Relaxed crystal structures

CeAgPO (R-3m), relaxed in r2SCAN+rVV10:
{"group": "R-3m", "cell": {"a": 4.003, "c": 30.307}, "sites": [["Ce", "6c", 0, 0, 0.1173], ["Ag", "6c", 0, 0, 0.3048], ["P", "6c", 0, 0, 0.3943], ["O", "6c", 0, 0, 0.1926]]}

ScZnPO (R-3m), relaxed in r2SCAN+rVV10:
{"group": "R-3m", "cell": {"a": 3.73, "c": 28.914}, "sites": [["Sc", "6c", 0, 0, 0.1231], ["Zn", "6c", 0, 0, 0.3041], ["P", "6c", 0, 0, 0.392], ["O", "6c", 0, 0, 0.1938]]}

KSc2PS2 (R-3m), relaxed in r2SCAN+rVV10:
{"group": "R-3m", "cell": {"a": 3.772, "c": 31.456}, "sites": [["P", "3a", 0, 0, 0], ["K", "3b", 0, 0, 0.5], ["Sc", "6c", 0, 0, 0.3827], ["S", "6c", 0, 0, 0.239]]}

SiP (R-3m), relaxed in r2SCAN+rVV10:
{"group": "R-3m", "cell": {"a": 3.527, "c": 22.809}, "sites": [["Si", "6c", 0, 0, 0.0511], ["P", "6c", 0, 0, 0.2388]]}

KLu2PS2 (R-3m), relaxed in r2SCAN+rVV10:
{"group": "R-3m", "cell": {"a": 3.897, "c": 32.016}, "sites": [["P", "3a", 0, 0, 0], ["K", "3b", 0, 0, 0.5], ["Lu", "6c", 0, 0, 0.3837], ["S", "6c", 0, 0, 0.237]]}

NaLu2PS2 (R-3m), relaxed in r2SCAN+rVV10:
{"group": "R-3m", "cell": {"a": 3.853, "c": 30.082}, "sites": [["P", "3a", 0, 0, 0], ["Na", "3b", 0, 0, 0.5], ["Lu", "6c", 0, 0, 0.3872], ["S", "6c", 0, 0, 0.2296]]}
